Relaxed point defects in CdLi4Ge2Te2Se5 (P1)

Each is one defect in a periodic cell, named by the atoms that it adds and removes. Nearby atoms may have rearranged, and its site needn't be the most stable one. Unless it was free, the lattice is the bulk crystal's, which may come from another functional.

One interstitial Ge atom (Cd4Ge9Li16Se20Te8, charge +4, atomic moments summing to 1.3 μB), loosely relaxed in r2SCAN+rVV10:
57
Lattice="-3.6736 -5.029 9.2052 2.2234 -10.914 0.0476 8.3484 6.0873 9.0849" pbc="T T T"
Li 1.154 -3.662 1.565
Se -0.223 -1.592 1.995
Ge 2.147 -7.584 2.457
Se 1.102 -5.632 3.112
Se 3.421 -0.291 3.295
Li 1.096 -0.852 3.986
Te 2.239 -9.217 4.531
Te 4.661 -3.725 4.686
Li -0.46 -9.785 5.184
Li 1.909 -4.531 5.178
Li 4.51 0.918 5.192
Se 5.681 -7.633 5.736
Ge 6.906 -5.323 5.791
Se 1.118 -2.293 5.996
Se -1.43 -7.588 6.157
Ge 3.387 -7.963 6.538
Ge -1.132 -2.512 6.5
Ge 5.921 -2.425 6.659
Se -0.191 -11.515 7.007
Se 2.154 -6.056 7.122
Se 4.736 -0.523 7.245
Li 2.434 -1.295 7.826
Li 7.144 -7.348 7.89
Li -0.032 -6.85 8.095
Te 3.696 -9.691 8.415
Te 5.994 -4.384 8.406
Te 8.523 1.211 8.428
Te -1.316 -4.188 8.542
Cd 1.037 -10.373 9.055
Cd 3.302 -4.913 9.226
Cd 10.234 -4.665 9.177
Cd 5.96 0.632 9.37
Se 9.103 -2.42 9.873
Se 2.248 -2.566 9.998
Se -0.135 -8.251 10.136
Se 6.848 -8.106 10.18
Se 0.684 -12.507 10.731
Li 4.507 -8.642 10.85
Li 6.956 -3.234 10.799
Li 0.153 -3.519 10.914
Se 3.285 -6.54 11.314
Se 5.698 -1.131 11.324
Ge 1.067 -7.089 11.789
Ge 8.139 -6.892 11.761
Ge 3.47 -1.65 11.813
Se 6.853 -5.076 12.405
Se 4.356 -10.648 12.488
Li 1.937 -11.529 12.619
Li 7.234 -0.267 13.111
Li 4.671 -5.829 13.267
Te 6.092 2.248 13.644
Te 3.467 -3.337 13.797
Li 5.827 -9.488 14.293
Se 4.484 -7.446 15.156
Ge 4.738 -2.112 15.731
Se 3.319 -0.21 16.253
Li 5.914 -6.257 16.895

One interstitial Ge atom (Cd4Ge9Li16Se20Te8, charge +2), relaxed in r2SCAN+rVV10:
57
Lattice="-3.6736 -5.029 9.2052 2.2234 -10.914 0.0476 8.3484 6.0873 9.0849" pbc="T T T"
Li 1.104 -3.846 1.566
Se -0.243 -1.745 1.858
Ge 2.226 -7.509 2.592
Se 0.972 -5.672 3.247
Li 1.035 -0.924 3.702
Te 2.153 -9.223 4.638
Te 4.628 -3.825 4.563
Li 4.892 0.951 5.013
Li -0.544 -10.036 5.225
Li 2.002 -4.533 5.198
Se 1.097 -2.238 5.907
Ge 2.4 0.169 5.863
Se 5.702 -7.91 5.968
Se -1.3 -7.796 6.019
Ge 5.965 -2.667 6.497
Ge 3.428 -7.97 6.63
Ge -1.196 -2.575 6.568
Se 4.723 -0.65 7.078
Se -0.248 -11.599 7.157
Se 2.268 -6.038 7.205
Li 7.135 -6.774 7.752
Li -0.023 -6.807 7.873
Li 2.532 -1.638 8.018
Te 8.494 1.174 8.347
Te -1.021 -4.319 8.45
Te 6.055 -4.331 8.448
Te 3.506 -9.811 8.503
Cd 5.878 0.758 9.194
Cd 0.813 -10.395 9.273
Cd 3.475 -4.913 9.344
Se -0.288 -8.097 10.027
Se 6.826 -7.966 9.956
Se 9.376 -2.508 9.957
Se 2.207 -2.714 10.153
Li 7.054 -3.121 10.683
Li 4.611 -8.716 10.812
Li -0.16 -3.246 10.798
Se 5.714 -1.033 11.133
Se 0.802 -12.07 11.326
Se 3.249 -6.671 11.309
Ge 8.104 -6.91 11.657
Ge 3.499 -1.513 11.746
Ge 0.997 -7.148 11.779
Se 6.876 -5.042 12.275
Se 4.43 -10.6 12.403
Se -0.212 -5.212 12.422
Li 7.044 -0.238 13.113
Li 4.676 -5.792 13.166
Li 2.209 -11.321 13.254
Te 5.954 2.314 13.642
Te 3.672 -3.231 13.709
Li 5.534 -9.468 14.325
Se 4.493 -7.313 15.094
Ge 4.835 -2.031 15.732
Se 3.526 -0.132 16.201
Li 5.823 -6.325 16.952
Cd 6.888 -9.75 18.284

One interstitial Ge atom (Cd4Ge9Li16Se20Te8, charge +3, atomic moments summing to 0.6 μB), loosely relaxed in r2SCAN+rVV10:
57
Lattice="-3.6736 -5.029 9.2052 2.2234 -10.914 0.0476 8.3484 6.0873 9.0849" pbc="T T T"
Li 1.125 -3.678 1.583
Se -0.232 -1.594 1.987
Ge 2.18 -7.48 2.529
Se 0.963 -5.615 3.16
Se 3.403 -0.208 3.223
Li 1.108 -0.834 3.961
Te 2.285 -9.18 4.558
Te 4.617 -3.719 4.626
Li -0.376 -9.99 5.193
Li 1.9 -4.53 5.19
Li 4.443 0.953 5.154
Se 5.77 -7.642 5.927
Ge 7.003 -5.271 5.891
Se -1.431 -7.837 6.003
Se 1.128 -2.27 5.971
Ge 3.45 -7.979 6.584
Ge -1.091 -2.604 6.597
Ge 5.866 -2.42 6.603
Se -0.166 -11.608 7.092
Se 2.175 -6.092 7.126
Se 4.693 -0.508 7.191
Li 2.428 -1.339 7.841
Li -0.08 -6.919 7.885
Li 7.309 -7.239 7.982
Te 3.645 -9.749 8.441
Te -1.118 -4.418 8.426
Te 5.958 -4.315 8.419
Te 8.475 1.203 8.426
Cd 0.97 -10.352 9.143
Cd 3.254 -4.907 9.237
Cd 10.491 -4.625 9.19
Cd 5.902 0.621 9.341
Se 9.243 -2.43 9.908
Se 2.161 -2.598 10.003
Se -0.212 -8.157 10.057
Se 6.827 -8.103 10.176
Li 4.485 -8.68 10.832
Li -0.11 -3.404 10.756
Li 7.063 -3.222 10.779
Se 0.728 -12.216 11.035
Se 3.25 -6.581 11.286
Se 5.677 -1.182 11.257
Ge 1 -7.048 11.742
Ge 8.136 -6.905 11.762
Ge 3.438 -1.659 11.764
Se 6.845 -5.077 12.375
Se 4.403 -10.644 12.469
Li 2.024 -11.461 12.888
Li 7.105 -0.281 13.111
Li 4.639 -5.821 13.224
Te 6.096 2.279 13.663
Te 3.393 -3.352 13.751
Li 5.837 -9.447 14.231
Se 4.457 -7.428 15.149
Ge 4.724 -2.176 15.672
Se 3.452 -0.149 16.218
Li 5.892 -6.257 16.911

One interstitial Ge atom (Cd4Ge9Li16Se20Te8, charge +1, atomic moments summing to 0.6 μB), loosely relaxed in r2SCAN+rVV10:
57
Lattice="-3.6736 -5.029 9.2052 2.2234 -10.914 0.0476 8.3484 6.0873 9.0849" pbc="T T T"
Li 1.146 -3.855 1.57
Se -0.232 -1.758 1.852
Ge 2.215 -7.546 2.616
Se 1.004 -5.671 3.272
Li 1.093 -0.898 3.675
Te 2.131 -9.316 4.577
Te 4.661 -3.828 4.566
Li 4.933 0.853 5.021
Li -0.516 -10.032 5.224
Li 1.995 -4.409 5.195
Se 1.02 -2.168 5.89
Ge 2.332 0.398 5.878
Se 5.727 -8.023 5.951
Se -1.286 -7.792 6.043
Ge 5.993 -2.681 6.529
Ge 3.314 -7.767 6.636
Ge -1.214 -2.604 6.557
Se -0.265 -11.617 7.143
Se 4.739 -0.693 7.088
Se 2.136 -5.74 7.285
Li 7.126 -6.863 7.72
Li -0.05 -6.743 7.919
Li 2.48 -1.586 7.947
Te 6.087 -4.398 8.446
Te 8.497 1.176 8.365
Te 3.51 -9.785 8.486
Te -1.13 -4.306 8.478
Cd 10.463 -4.703 9.088
Cd 5.864 0.704 9.156
Cd 0.866 -10.467 9.257
Cd 3.488 -4.865 9.373
Se -0.235 -8.152 10.013
Se 6.843 -8.002 9.957
Se 9.318 -2.469 9.954
Se 2.236 -2.653 10.126
Li 7.016 -3.146 10.689
Li 4.619 -8.75 10.795
Li -0.11 -3.264 10.772
Se 5.724 -1.031 11.16
Se 0.797 -12.117 11.332
Se 3.297 -6.683 11.293
Ge 8.119 -6.942 11.658
Ge 1.039 -7.162 11.755
Ge 3.499 -1.496 11.761
Se 6.895 -5.071 12.285
Se 4.422 -10.595 12.441
Se -0.156 -5.228 12.37
Li 7.078 -0.245 13.124
Li 4.701 -5.829 13.171
Li 2.21 -11.39 13.274
Te 5.938 2.277 13.632
Te 3.698 -3.254 13.698
Li 5.545 -9.477 14.34
Se 4.528 -7.33 15.112
Ge 4.844 -2.051 15.734
Se 3.504 -0.168 16.194
Li 5.824 -6.304 16.956

Se in place of one Li atom (Cd4Ge8Li15Se21Te8, charge +1), relaxed in r2SCAN+rVV10:
56
Lattice="-3.6736 -5.029 9.2052 2.2234 -10.914 0.0476 8.3484 6.0873 9.0849" pbc="T T T"
Cd 2.218 -10.869 0.136
Li 1.13 -3.706 1.593
Se -0.238 -1.663 2.117
Ge 2.105 -7.536 2.633
Se 1.005 -5.603 3.239
Li 1.108 -0.829 4.047
Te 4.787 -3.691 4.493
Te 2.151 -9.25 4.625
Li 4.51 0.813 5.021
Li 2.173 -4.501 5.156
Li -0.517 -10.11 5.264
Se -1.37 -7.875 5.976
Se 1.095 -2.385 5.953
Se 5.735 -8.004 6.065
Ge 6 -2.521 6.495
Ge 3.4 -8.073 6.606
Ge -1.124 -2.703 6.594
Se 2.259 -6.094 7.1
Se 4.761 -0.59 7.057
Se -0.138 -11.668 7.186
Li 2.46 -1.293 7.718
Li -0.049 -6.848 7.814
Li 7.112 -6.749 7.841
Te 6.066 -4.291 8.38
Te 8.512 1.218 8.427
Te 3.605 -9.792 8.508
Te -1.045 -4.421 8.507
Cd 0.941 -10.3 9.206
Cd 3.443 -4.834 9.162
Cd 5.867 0.656 9.15
Se 2.307 -2.523 9.928
Se 9.317 -2.511 9.946
Se -0.239 -8.105 10.013
Se 6.839 -8.048 10.026
Li 7.011 -3.192 10.677
Li 4.468 -8.543 10.776
Li 0.114 -3.311 10.781
Se 0.69 -12.308 11.046
Se 3.188 -6.46 11.24
Se 5.784 -1.055 11.206
Ge 8.08 -6.949 11.738
Ge 3.569 -1.602 11.701
Ge 0.949 -7.002 11.759
Se -0.375 -5.168 12.305
Se 6.853 -5.061 12.316
Se 4.51 -10.6 12.423
Se 2.425 -11.932 12.973
Li 4.617 -5.725 13.16
Li 7.091 -0.191 13.173
Te 3.462 -3.247 13.74
Te 5.872 2.252 13.703
Li 5.477 -9.432 14.509
Se 4.559 -7.218 15.118
Ge 4.771 -2.08 15.731
Se 3.511 -0.166 16.305
Li 5.889 -6.246 16.979

Se in place of one Li atom (Cd4Ge8Li15Se21Te8, charge +3), loosely relaxed in r2SCAN+rVV10:
56
Lattice="-3.6736 -5.029 9.2052 2.2234 -10.914 0.0476 8.3484 6.0873 9.0849" pbc="T T T"
Li 1.158 -3.662 1.557
Se -0.251 -1.675 2.202
Ge 2.062 -7.698 2.38
Se 1.195 -5.686 3.075
Se 3.33 -0.294 3.144
Li 1.174 -0.976 4.152
Te 2.321 -9.271 4.473
Te 4.865 -3.792 4.56
Li -0.422 -9.78 5.036
Li 2.212 -4.518 5.033
Li 4.562 0.734 5.083
Se 5.85 -7.898 5.988
Se -1.3 -7.664 6.133
Se 1.009 -2.529 6.069
Ge 3.443 -7.982 6.463
Ge 6.038 -2.567 6.546
Ge -1.274 -2.514 6.488
Se -0.229 -11.44 6.922
Se 2.291 -6.03 7.022
Se 4.774 -0.659 7.109
Li 2.461 -1.323 7.69
Li 7.16 -6.768 7.935
Li 0.144 -6.923 8.013
Te 3.716 -9.736 8.335
Te 6.098 -4.331 8.421
Te 8.534 1.229 8.461
Te -1.423 -3.857 8.84
Cd 1.023 -10.275 8.912
Cd 3.496 -4.87 9.147
Cd 5.889 0.635 9.151
Cd 10.172 -4.873 9.291
Se 9.042 -2.553 9.838
Se 2.391 -2.533 9.921
Se -0.142 -8.241 10.08
Se 6.822 -8.098 10.073
Se 0.666 -12.698 10.444
Li 4.414 -8.596 10.744
Li 6.79 -3.159 10.75
Se 3.234 -6.484 11.23
Li 0.516 -3.38 11.21
Se 5.75 -0.939 11.333
Ge 1.05 -7.119 11.813
Ge 8.049 -6.964 11.769
Ge 3.589 -1.678 11.769
Se 6.835 -5.076 12.337
Se 4.321 -10.774 12.535
Se 2.453 -12.172 12.914
Li 4.641 -5.802 13.161
Li 7.283 -0.157 13.191
Te 5.844 2.193 13.719
Te 3.568 -3.316 13.792
Li 5.42 -9.434 14.537
Se 4.575 -7.224 15.139
Ge 4.841 -2.089 15.769
Se 3.504 -0.207 16.266
Li 5.897 -6.2 16.944

Se in place of one Li atom (Cd4Ge8Li15Se21Te8, charge -1), loosely relaxed in r2SCAN+rVV10:
56
Lattice="-3.6736 -5.029 9.2052 2.2234 -10.914 0.0476 8.3484 6.0873 9.0849" pbc="T T T"
Cd 0.097 0.032 0.17
Li 1.116 -3.779 1.552
Se -0.145 -1.707 2.155
Ge 2.114 -7.497 2.602
Se 0.852 -5.633 3.205
Li 1.231 -0.784 4.053
Te 4.792 -3.799 4.396
Te 2.111 -9.291 4.57
Li 4.681 1.248 4.913
Li 2.138 -4.551 5.071
Li -0.493 -10.075 5.209
Se 1.081 -2.401 5.933
Se -1.256 -7.817 5.981
Ge 5.921 -2.555 6.425
Ge -1.155 -2.698 6.574
Se 5.549 -8.291 6.651
Ge 3.186 -8.209 6.71
Se 4.73 -0.555 6.879
Se -0.219 -11.676 7.121
Se 2.182 -6.113 7.07
Li 7.223 -6.577 7.497
Li 2.412 -1.243 7.737
Li -0.118 -6.685 7.882
Te 6 -4.297 8.345
Te 3.273 -9.91 8.646
Te -0.993 -4.219 8.655
Cd 5.842 0.663 9.002
Cd 3.394 -4.916 9.139
Cd 0.627 -10.462 9.344
Se 7.011 -7.925 9.861
Se 2.309 -2.613 9.904
Se 9.345 -2.547 9.917
Se -0.305 -8.025 9.992
Li 4.662 -8.578 10.597
Li 7.029 -3.203 10.621
Li 0.025 -2.928 10.959
Se 5.824 -1.043 11.056
Se 3.224 -6.562 11.197
Se 0.662 -11.917 11.52
Ge 3.591 -1.545 11.594
Ge 0.951 -7.001 11.744
Ge 8.149 -6.979 11.724
Se 4.522 -10.6 12.161
Se -0.245 -5.077 12.32
Se 6.892 -5.089 12.27
Li 4.691 -5.875 13.107
Li 6.964 -0.184 13.12
Te 3.73 -3.281 13.598
Te 5.77 2.256 13.718
Se 2.943 -12.006 14.149
Li 5.038 -9.741 14.42
Se 4.514 -7.37 15.068
Ge 4.873 -2.087 15.66
Se 3.748 -0.117 16.296
Li 5.849 -6.357 16.902
Te 4.863 -3.858 17.537

Se in place of one Li atom (Cd4Ge8Li15Se21Te8, charge -3), loosely relaxed in r2SCAN+rVV10:
56
Lattice="-3.6736 -5.029 9.2052 2.2234 -10.914 0.0476 8.3484 6.0873 9.0849" pbc="T T T"
Li 1.2 -3.751 1.717
Se -0.19 -1.706 2.102
Ge 2.134 -7.543 2.534
Se 3.36 -0.009 3.216
Se 0.914 -5.673 3.26
Li 1.12 -0.761 4
Te 2.059 -9.293 4.532
Te 4.687 -3.661 4.504
Li -0.542 -10.125 5.24
Li 2.11 -4.598 5.157
Li 4.638 0.927 5.207
Se 5.643 -7.85 5.812
Se 1.086 -2.406 5.847
Se -1.347 -7.92 6.058
Ge 3.435 -8.148 6.477
Ge -1.126 -2.725 6.554
Ge 5.912 -2.601 6.567
Se 2.188 -6.2 7.063
Se -0.109 -11.668 7.202
Se 4.738 -0.649 7.181
Li 7.089 -6.844 7.596
Li 2.381 -1.339 7.701
Li -0.099 -6.818 7.88
Te 3.535 -9.813 8.444
Te 5.892 -4.467 8.36
Te -1.063 -4.351 8.578
Te 8.626 1.155 8.586
Cd 3.172 -4.715 9.083
Cd 8.323 6.04 9.059
Cd 6.02 0.393 9.332
Cd 0.961 -10.447 9.386
Se 9.346 -2.605 9.849
Se 2.104 -2.504 9.827
Se 7.068 -8.095 9.856
Se -0.228 -8.076 10.06
Li 4.517 -8.138 10.295
Li 7.068 -3.375 10.561
Li -0.063 -3.035 10.855
Se 3.129 -6.319 11.246
Se 5.96 -1.342 11.196
Se 0.725 -11.951 11.546
Ge 8.129 -7.065 11.711
Ge 0.914 -6.921 11.804
Ge 3.404 -1.52 11.842
Se 5.113 -9.82 11.947
Se 6.857 -5.203 12.285
Se 3.444 -11.162 13.086
Li 7.002 -0.312 13.132
Li 4.726 -6.119 13.22
Te 5.769 2.197 13.759
Te 3.646 -3.703 13.911
Li 5.044 -9.742 14.436
Se 4.521 -7.466 15.275
Ge 4.785 -2.336 15.728
Se 3.576 -0.336 16.238
Li 5.903 -6.267 16.963

Se in place of one Li atom (Cd4Ge8Li15Se21Te8, charge +2, atomic moments summing to 0.6 μB), relaxed in r2SCAN+rVV10:
56
Lattice="-3.6736 -5.029 9.2052 2.2234 -10.914 0.0476 8.3484 6.0873 9.0849" pbc="T T T"
Li 1.138 -3.709 1.569
Se -0.235 -1.68 2.131
Ge 2.083 -7.557 2.605
Se 3.314 -0.228 3.117
Se 1.01 -5.611 3.201
Li 1.095 -0.859 4.062
Te 4.758 -3.736 4.527
Te 2.147 -9.256 4.595
Li 4.474 0.829 5.052
Li 2.107 -4.531 5.151
Li -0.53 -10.061 5.257
Se 5.686 -7.891 5.994
Se -1.382 -7.816 6.011
Se 1.093 -2.397 5.983
Ge 6.032 -2.546 6.523
Ge 3.351 -8.032 6.566
Ge -1.132 -2.699 6.6
Se 2.217 -6.069 7.111
Se 4.772 -0.622 7.058
Se -0.138 -11.657 7.16
Li 2.471 -1.303 7.72
Li -0.05 -6.845 7.881
Li 7.092 -6.764 7.864
Te 3.671 -9.756 8.448
Te 6.059 -4.3 8.409
Te 8.517 1.213 8.41
Te -1.102 -4.375 8.586
Cd 1.007 -10.317 9.129
Cd 5.886 0.641 9.146
Cd 3.428 -4.818 9.165
Cd 10.486 -4.811 9.234
Se 2.3 -2.501 9.938
Se 9.295 -2.51 9.915
Se -0.199 -8.168 10.016
Se 6.864 -8.07 10.041
Li 4.495 -8.519 10.732
Li 7.009 -3.197 10.706
Li 0.171 -3.331 10.885
Se 0.702 -12.314 11.023
Se 3.218 -6.464 11.242
Se 5.792 -1.053 11.212
Ge 1.001 -7.055 11.734
Ge 3.581 -1.582 11.704
Ge 8.084 -6.961 11.758
Se 6.852 -5.076 12.33
Se 4.548 -10.541 12.397
Se 2.455 -11.886 12.891
Li 4.605 -5.7 13.178
Li 7.111 -0.197 13.165
Te 3.438 -3.214 13.746
Te 5.884 2.227 13.72
Li 5.508 -9.436 14.516
Se 4.566 -7.235 15.096
Ge 4.758 -2.06 15.746
Se 3.471 -0.164 16.308
Li 5.892 -6.249 16.956

Se in place of one Li atom (Cd4Ge8Li15Se21Te8, charge -2, atomic moments summing to 0.7 μB), loosely relaxed in r2SCAN+rVV10:
56
Lattice="-3.6736 -5.029 9.2052 2.2234 -10.914 0.0476 8.3484 6.0873 9.0849" pbc="T T T"
Li 1.194 -3.761 1.679
Se -0.183 -1.715 2.127
Ge 2.116 -7.54 2.541
Se 0.867 -5.681 3.226
Se 3.364 -0.074 3.228
Li 1.122 -0.776 4.046
Te 2.065 -9.279 4.541
Te 4.757 -3.741 4.485
Li 2.116 -4.603 5.112
Li 4.585 0.941 5.204
Li -0.528 -10.129 5.25
Se 5.639 -7.811 5.836
Se 1.107 -2.423 5.898
Se -1.361 -7.923 6.054
Ge 3.43 -8.127 6.484
Ge 5.928 -2.608 6.544
Ge -1.115 -2.733 6.572
Se 2.195 -6.175 7.057
Se -0.1 -11.678 7.2
Se 4.745 -0.656 7.154
Li 7.084 -6.824 7.633
Li 2.399 -1.322 7.737
Li -0.085 -6.825 7.871
Te 3.538 -9.801 8.442
Te 5.921 -4.429 8.382
Te 8.585 1.14 8.541
Te -1.054 -4.366 8.587
Cd 3.214 -4.73 9.091
Cd 8.328 6.044 9.109
Cd 5.983 0.403 9.319
Cd 0.959 -10.46 9.374
Se 7.061 -8.091 9.887
Se 9.328 -2.593 9.859
Se 2.103 -2.507 9.896
Se -0.217 -8.096 10.046
Li 4.512 -8.134 10.283
Li 7.054 -3.349 10.603
Li -0.105 -3.083 10.88
Se 3.142 -6.326 11.25
Se 5.828 -1.335 11.229
Se 0.701 -11.975 11.526
Ge 8.135 -7.054 11.737
Ge 0.934 -6.972 11.798
Ge 3.359 -1.545 11.812
Se 5.193 -9.873 11.869
Se 6.865 -5.186 12.299
Se 3.553 -11.273 13.028
Li 6.975 -0.311 13.149
Li 4.707 -6.027 13.215
Te 5.791 2.202 13.768
Te 3.593 -3.581 13.856
Li 5.103 -9.722 14.387
Se 4.528 -7.44 15.223
Ge 4.767 -2.276 15.735
Se 3.564 -0.287 16.255
Li 5.913 -6.287 16.947

Se in place of one Cd atom (Cd3Ge8Li16Se21Te8, charge +2), relaxed in r2SCAN+rVV10:
56
Lattice="-3.6736 -5.029 9.2052 2.2234 -10.914 0.0476 8.3484 6.0873 9.0849" pbc="T T T"
Cd 2.227 -10.831 0.089
Li 1.202 -3.757 1.625
Se -0.07 -1.64 2.08
Ge 2.224 -7.517 2.608
Se 0.915 -5.671 3.176
Li 1.208 -0.745 4.055
Te 2.169 -9.227 4.606
Te 4.64 -3.734 4.551
Li 4.469 0.979 5.119
Li -0.479 -10.151 5.155
Li 1.957 -4.562 5.172
Se 5.743 -7.778 5.924
Se 1.096 -2.339 5.942
Se -1.486 -8.072 6.194
Ge 6.075 -2.708 6.495
Ge 3.519 -8.082 6.569
Ge -1.107 -2.623 6.637
Se 4.863 -0.702 7.015
Se 2.272 -6.146 7.089
Se -0.141 -11.59 7.173
Li 2.462 -1.3 7.73
Li -0.016 -6.828 7.849
Li 7.044 -6.745 7.755
Te 8.276 1.184 8.406
Te 3.654 -9.794 8.483
Te -1.043 -4.387 8.503
Te 6.046 -4.318 8.489
Cd 3.376 -4.908 9.167
Se 5.745 0.579 9.222
Cd 1.027 -10.374 9.27
Se 2.213 -2.596 9.888
Se 9.389 -2.49 9.925
Se -0.195 -8.116 10
Se 7.063 -8.041 10.027
Li 4.607 -8.61 10.714
Li 7.133 -3.15 10.665
Li -0.087 -3.217 10.777
Se 0.794 -12.06 11.317
Se 3.254 -6.561 11.254
Se 5.708 -1.06 11.267
Ge 3.344 -1.51 11.629
Ge 0.999 -7.039 11.749
Ge 8.305 -6.944 11.801
Se 6.871 -5.148 12.179
Se 4.399 -10.54 12.312
Se -0.226 -5.16 12.359
Li 2.162 -11.237 13.23
Li 4.659 -5.819 13.177
Li 7.142 -0.267 13.357
Te 3.455 -3.257 13.604
Te 5.955 2.271 13.735
Li 5.53 -9.519 14.275
Se 4.607 -7.369 15.095
Ge 4.565 -2.037 15.641
Se 3.445 -0.091 16.245
Li 5.917 -6.326 16.944

Se in place of one Cd atom (Cd3Ge8Li16Se21Te8, charge +1, atomic moments summing to 0.6 μB), relaxed in r2SCAN+rVV10:
56
Lattice="-3.6736 -5.029 9.2052 2.2234 -10.914 0.0476 8.3484 6.0873 9.0849" pbc="T T T"
Li 1.173 -3.706 1.649
Se -0.102 -1.577 2.101
Ge 2.203 -7.522 2.599
Se 0.946 -5.649 3.189
Li 1.233 -0.757 4.055
Te 4.647 -3.812 4.529
Te 2.189 -9.234 4.608
Li 1.962 -4.543 5.202
Li 4.441 0.871 5.221
Li -0.418 -10.061 5.271
Se 5.748 -7.819 5.92
Se -1.442 -7.908 6.045
Se 1.093 -2.317 5.981
Ge 6.073 -2.783 6.488
Ge 3.525 -8.087 6.575
Ge -1.12 -2.629 6.647
Se 2.282 -6.149 7.11
Se 4.908 -0.8 7.05
Se -0.174 -11.611 7.219
Li 7.089 -6.811 7.746
Li -0.023 -6.834 7.831
Li 2.506 -1.329 7.798
Te 8.323 1.259 8.374
Te 3.651 -9.805 8.489
Te -1.073 -4.403 8.508
Te 6.071 -4.412 8.47
Se 5.816 0.881 8.896
Cd 3.4 -4.925 9.201
Cd 10.522 -4.727 9.153
Cd 1.03 -10.389 9.287
Se 2.202 -2.652 9.925
Se 9.323 -2.488 9.942
Se -0.199 -8.128 10.003
Se 7.07 -7.906 10.08
Li 4.675 -8.671 10.733
Li 7.014 -3.132 10.67
Li -0.084 -3.283 10.777
Se 5.634 -1.079 11.213
Se 0.783 -12.124 11.289
Se 3.283 -6.625 11.257
Ge 3.373 -1.555 11.658
Ge 1.027 -7.086 11.762
Ge 8.252 -6.831 11.849
Se 4.373 -10.592 12.314
Se -0.179 -5.198 12.386
Se 6.889 -5.014 12.351
Li 7.056 -0.242 13.142
Li 2.155 -11.305 13.201
Li 4.638 -5.776 13.193
Te 3.391 -3.276 13.668
Te 5.971 2.307 13.719
Li 5.545 -9.528 14.232
Se 4.601 -7.398 15.075
Ge 4.639 -2.007 15.59
Se 3.455 -0.089 16.207
Li 5.856 -6.328 16.948

Se in place of one Ge atom (Cd4Ge7Li16Se21Te8, charge +2), loosely relaxed in r2SCAN+rVV10:
56
Lattice="-3.6736 -5.029 9.2052 2.2234 -10.914 0.0476 8.3484 6.0873 9.0849" pbc="T T T"
Li 1.145 -3.552 1.653
Se -0.248 -1.293 2.215
Ge 2.191 -7.547 2.482
Se 0.999 -5.676 3.172
Li 1.318 -1.04 4.146
Te 2.207 -9.431 4.398
Te 4.713 -3.76 4.532
Li 2.088 -4.585 5.129
Li 4.295 0.695 5.078
Li -0.48 -10.102 5.237
Se 5.678 -7.936 5.863
Se 1.196 -2.451 6.108
Se 3.419 -8.253 6.54
Ge 6.001 -2.582 6.514
Ge -1.069 -2.716 6.615
Se 2.255 -6.238 7.049
Se 4.755 -0.657 7.097
Se 0.015 -11.626 7.19
Li 7.076 -6.827 7.725
Li -0.09 -7.007 7.765
Li 2.467 -1.312 7.947
Te -1.059 -4.517 8.448
Te 6.099 -4.366 8.37
Te 8.514 1.342 8.432
Cd 3.516 -5.024 9.14
Cd 5.914 0.613 9.153
Cd 1.065 -10.511 9.364
Te 3.85 -9.943 9.388
Se 9.31 -2.42 9.8
Se 2.244 -2.812 9.904
Se -0.166 -8.239 9.974
Se 7.033 -7.977 9.999
Li -0.073 -3.373 10.699
Li 7.067 -3.223 10.663
Li 4.914 -8.16 11.209
Se 5.705 -1.149 11.153
Se 0.803 -12.254 11.315
Se 3.213 -6.423 11.358
Ge 3.474 -1.685 11.545
Ge 0.995 -7.112 11.7
Ge 8.105 -6.826 11.77
Se 4.315 -10.62 11.88
Se -0.34 -5.288 12.242
Se 6.729 -5.038 12.35
Li 7.059 -0.209 13.052
Li 2.113 -11.272 13.168
Li 4.434 -5.488 13.328
Te 5.977 2.302 13.654
Te 3.163 -3.024 13.789
Li 5.548 -9.365 14.323
Se 6.904 -1.783 14.944
Se 4.537 -7.222 15.077
Ge 4.723 -1.994 15.704
Se 3.449 -0.063 16.203
Li 5.949 -6.11 16.866
Cd 6.835 -9.703 18.277

Se in place of one Ge atom (Cd4Ge7Li16Se21Te8, charge +1, atomic moments summing to 0.6 μB), loosely relaxed in r2SCAN+rVV10:
56
Lattice="-3.6736 -5.029 9.2052 2.2234 -10.914 0.0476 8.3484 6.0873 9.0849" pbc="T T T"
Li 1.157 -3.731 1.574
Se -0.172 -1.602 2.038
Ge 2.188 -7.559 2.52
Se 1.004 -5.666 3.187
Li 1.163 -0.897 4.018
Te 2.058 -9.384 4.381
Te 4.685 -3.782 4.547
Li 4.344 0.77 5.105
Li -0.514 -10.111 5.232
Li 2.057 -4.616 5.205
Se 5.775 -7.903 6.034
Se 1.154 -2.387 5.985
Ge 5.992 -2.604 6.512
Ge -1.08 -2.688 6.577
Se 3.503 -8.214 6.707
Se 4.749 -0.673 7.074
Se -0.017 -11.622 7.197
Se 2.271 -6.194 7.22
Li -0.092 -6.98 7.788
Li 7.156 -6.757 7.829
Li 2.4 -1.242 7.854
Te 8.509 1.247 8.348
Te -1.03 -4.47 8.439
Te 6.083 -4.331 8.423
Te 3.787 -9.734 9.064
Cd 5.905 0.587 9.135
Cd 3.487 -4.904 9.248
Cd 1.072 -10.478 9.358
Se 9.339 -2.447 9.806
Se 2.221 -2.675 9.907
Se -0.174 -8.209 9.995
Se 6.999 -8.032 9.988
Li -0.072 -3.335 10.712
Li 7.09 -3.174 10.683
Li 4.846 -8.264 11.14
Se 5.695 -1.115 11.181
Se 0.806 -12.21 11.339
Se 3.212 -6.444 11.382
Ge 3.439 -1.576 11.601
Ge 0.975 -7.091 11.743
Ge 8.168 -6.912 11.713
Se 4.32 -10.577 12.048
Se -0.328 -5.245 12.292
Se 6.834 -5.081 12.286
Li 7.072 -0.198 13.081
Li 2.158 -11.325 13.247
Li 4.558 -5.561 13.304
Te 3.255 -3.111 13.736
Te 5.93 2.288 13.664
Li 5.444 -9.477 14.213
Se 6.913 -1.792 14.965
Se 4.537 -7.305 15.064
Ge 4.711 -2.026 15.673
Se 3.493 -0.066 16.18
Li 5.949 -6.201 16.84
Cd 6.862 -9.75 18.318
